Relaxed structures: P21/m TaSe3(001) on Pca21 HfO2(110)

2 cells of TaSe3(001) on 2 of HfO2(110), with [010] along [1-10]; the film is strained by +3.0% and +2.0% in the plane and −0.8% along its normal. The learned potential PET-MAD placed the film on the substrate, for up to three pairs of terminations. DFT then relaxed up to 6 Å on each side of the interface, with the rest of the substrate held and the rest of the film rigid, and the same atoms of each slab alone.

The strained slab of P21/m TaSe3(001) alone (48 Se and 16 Ta atoms), relaxed in r2SCAN+rVV10:
64
Lattice="0 7.2403 0 -10.0742 0 0 0 0 32" pbc="T T F"
Se -5.763 2.863 6.555
Se -5.763 6.483 6.555
Se -2.727 2.867 7.309
Se -2.727 6.487 7.309
Se -0.048 1.057 7.526
Se -0.048 4.677 7.526
Ta -4.582 1.057 7.98
Ta -4.582 4.678 7.98
Ta -0.8 2.871 9.266
Ta -0.8 6.491 9.266
Se -5.56 2.862 9.645
Se -5.56 6.482 9.645
Se -9.001 1.064 9.854
Se -9.001 4.684 9.854
Se -2.651 1.059 9.991
Se -2.651 4.679 9.991
Se -0.937 2.869 12.018
Se -0.937 6.489 12.018
Se -4.672 2.875 12.128
Se -4.672 6.495 12.128
Se -8.132 1.078 12.382
Se -8.132 4.698 12.382
Ta -2.78 1.069 12.723
Ta -2.78 4.689 12.723
Ta -9.069 2.884 14.081
Ta -9.069 6.504 14.081
Se -3.638 2.926 14.444
Se -3.638 6.546 14.444
Se -0.874 1.067 14.689
Se -0.874 4.687 14.689
Se -7.418 1.068 15.152
Se -7.418 4.688 15.152
Se -9.356 2.881 16.865
Se -9.356 6.501 16.865
Se -5.828 2.873 17.333
Se -5.828 6.493 17.333
Se -3.062 1.022 17.574
Se -3.062 4.643 17.574
Ta -7.71 1.069 17.942
Ta -7.71 4.689 17.942
Ta -3.923 2.882 19.295
Ta -3.923 6.502 19.295
Se -8.651 2.867 19.643
Se -8.651 6.488 19.643
Se -2.034 1.08 19.888
Se -2.034 4.7 19.888
Se -5.766 1.07 20.001
Se -5.766 4.69 20.001
Se -4.014 2.889 22.023
Se -4.014 6.509 22.023
Se -7.737 2.886 22.19
Se -7.737 6.506 22.19
Se -1.096 1.088 22.337
Se -1.096 4.708 22.337
Ta -5.849 1.079 22.739
Ta -5.849 4.7 22.739
Ta -2.075 2.898 23.997
Ta -2.075 6.518 23.997
Se -6.681 2.889 24.464
Se -6.681 6.509 24.464
Se -3.931 1.082 24.686
Se -3.931 4.702 24.686
Se -0.87 1.087 25.397
Se -0.87 4.707 25.397

The interface (40 Hf, 80 O, 48 Se and 16 Ta atoms), relaxed in r2SCAN+rVV10:
184
Lattice="0 7.2403 0 -10.0742 0 0 0 0 51.2" pbc="T T F"
O -7.279 5.448 6.645
O -2.242 5.448 6.645
Hf -7.733 3.586 7.411
Hf -2.696 3.586 7.411
O -8.729 1.646 7.532
O -6.272 1.599 7.529
O -3.692 1.646 7.532
O -1.235 1.599 7.529
Hf -7.48 7.216 7.579
Hf -2.443 7.216 7.579
O -9.501 4.338 7.691
O -4.464 4.338 7.691
O -8.838 6.777 9.032
O -3.801 6.777 9.032
O -6.934 4.017 9.116
O -1.897 4.017 9.116
Hf -10.068 1.331 9.155
Hf -5.031 1.331 9.155
O -6.289 6.713 9.186
O -1.252 6.713 9.186
Hf -10.07 5.002 9.472
Hf -5.033 5.002 9.472
O -9.409 3.06 9.993
O -4.372 3.06 9.993
O -6.886 1.602 10.348
O -1.849 1.602 10.348
Hf -7.582 6.926 10.93
Hf -2.545 6.926 10.93
Hf -7.568 3.368 11.061
Hf -2.531 3.368 11.061
O -9.385 0.696 11.238
O -4.348 0.696 11.238
O -8.808 5.207 11.184
O -3.771 5.207 11.184
O -6.296 5.075 11.286
O -1.259 5.075 11.286
O -6.862 0.195 12.734
O -1.824 0.195 12.734
O -8.813 3.036 12.699
O -3.776 3.036 12.699
O -6.295 2.921 12.809
O -1.258 2.921 12.809
Hf -10.071 4.745 12.955
Hf -5.034 4.745 12.955
Hf -10.071 1.247 13.083
Hf -5.034 1.247 13.083
O -9.38 6.545 13.589
O -4.343 6.545 13.589
O -6.862 5.05 14.021
O -1.824 5.05 14.021
Hf -7.553 3.107 14.527
Hf -2.515 3.107 14.527
Hf -7.553 6.85 14.655
Hf -2.515 6.85 14.655
O -8.813 1.434 14.801
O -3.776 1.434 14.801
O -6.295 1.319 14.911
O -1.258 1.319 14.911
O -9.38 4.16 14.876
O -4.343 4.16 14.876
O -8.813 6.509 16.316
O -3.776 6.509 16.316
O -6.862 3.668 16.352
O -1.824 3.668 16.352
O -6.295 6.394 16.427
O -1.258 6.394 16.427
Hf -10.071 0.978 16.572
Hf -5.034 0.978 16.572
Hf -10.071 4.721 16.7
Hf -5.034 4.721 16.7
O -9.38 2.778 17.206
O -4.343 2.778 17.206
O -6.862 1.283 17.638
O -1.824 1.283 17.638
Hf -7.553 6.581 18.145
Hf -2.515 6.581 18.145
Hf -7.553 3.083 18.272
Hf -2.515 3.083 18.272
O -8.813 4.907 18.418
O -3.776 4.907 18.418
O -9.38 0.393 18.493
O -4.343 0.393 18.493
O -6.295 4.792 18.528
O -1.258 4.792 18.528
O -8.802 2.749 19.947
O -3.791 2.72 19.907
O -1.238 2.621 20.011
O -6.889 7.121 19.991
O -1.824 7.158 19.969
O -6.305 2.648 20.093
Hf -5.022 4.444 20.178
Hf 0 4.454 20.171
Hf -10.067 0.946 20.297
Hf -5.069 0.915 20.305
O -9.389 6.243 20.844
O -4.361 6.247 20.819
O -1.856 4.76 21.146
O -6.753 4.775 21.456
Hf -2.51 2.825 21.726
Hf -7.521 2.815 21.846
Hf -2.502 6.522 21.936
Hf -7.623 6.539 22.04
O -8.821 1.143 22.063
O -1.27 1.067 22.134
O -3.8 1.152 22.089
O -4.325 3.831 22.088
O -9.324 3.899 22.123
O -6.3 0.989 22.171
O -1.843 3.458 23.438
O -3.866 6.207 23.534
O -1.233 6.154 23.481
O -6.689 3.175 23.636
Hf -4.999 0.564 23.706
Hf -0.027 0.634 23.685
Hf -5.228 4.514 23.714
O -8.868 6.248 23.681
O -6.313 6.298 23.737
Hf -0.166 4.308 23.836
O -9.694 2.429 24.476
O -4.122 3.332 24.968
Se -2.419 1.022 25.549
Se -1.84 4.963 26.245
Se -5.492 1.216 26.482
Se -5.497 5.099 26.595
Se -8.14 3.224 26.739
Se -8.289 6.826 26.739
Ta -3.678 3.198 26.804
Ta -3.524 6.743 27.252
Ta -7.463 1.389 28.465
Ta -7.451 5.026 28.495
Se -2.684 1.418 28.716
Se -2.754 4.891 28.91
Se -9.318 3.211 29.055
Se -9.341 6.828 29.07
Se -5.604 3.177 29.161
Se -5.605 6.822 29.217
Se -7.372 1.387 31.205
Se -7.372 5.007 31.205
Se -3.637 1.392 31.315
Se -3.637 5.012 31.315
Se -0.177 3.215 31.569
Se -0.177 6.835 31.569
Ta -5.528 3.207 31.909
Ta -5.528 6.827 31.909
Ta -9.314 1.401 33.267
Ta -9.314 5.021 33.267
Se -4.671 1.443 33.631
Se -4.671 5.063 33.631
Se -7.434 3.205 33.876
Se -7.434 6.825 33.876
Se -0.891 3.205 34.339
Se -0.891 6.826 34.339
Se -9.027 1.398 36.052
Se -9.027 5.018 36.052
Se -2.481 1.39 36.52
Se -2.481 5.011 36.52
Se -5.246 3.16 36.761
Se -5.246 6.78 36.761
Ta -0.599 3.207 37.129
Ta -0.599 6.827 37.129
Ta -4.386 1.4 38.482
Ta -4.386 5.02 38.482
Se -9.732 1.385 38.83
Se -9.732 5.005 38.83
Se -6.275 3.218 39.075
Se -6.275 6.838 39.075
Se -2.543 3.207 39.188
Se -2.543 6.828 39.188
Se -4.295 1.406 41.209
Se -4.295 5.026 41.209
Se -0.571 1.403 41.377
Se -0.571 5.023 41.377
Se -7.212 3.225 41.523
Se -7.212 6.845 41.523
Ta -2.46 3.217 41.925
Ta -2.46 6.837 41.925
Ta -6.234 1.415 43.184
Ta -6.234 5.035 43.184
Se -1.628 1.407 43.651
Se -1.628 5.027 43.651
Se -4.378 3.219 43.873
Se -4.378 6.84 43.873
Se -7.439 3.224 44.584
Se -7.439 6.844 44.584
